Relaxed crystal structures

Be4PO2N3 (Cmc21), relaxed in r2SCAN:
{"group": "Cmc2_1", "cell": {"a": 13.787, "b": 4.796, "c": 4.501}, "sites": [["Be", "8b", 0.106, 0.3341, 0], ["Be", "8b", 0.2019, 0.1611, 0.5091], ["P", "4a", 0, 0.1794, 0.4853], ["N", "8b", 0.0987, 0.3279, 0.3814], ["N", "4a", 0, 0.1505, 0.859], ["O", "8b", 0.203, 0.1673, 0.8836]]}
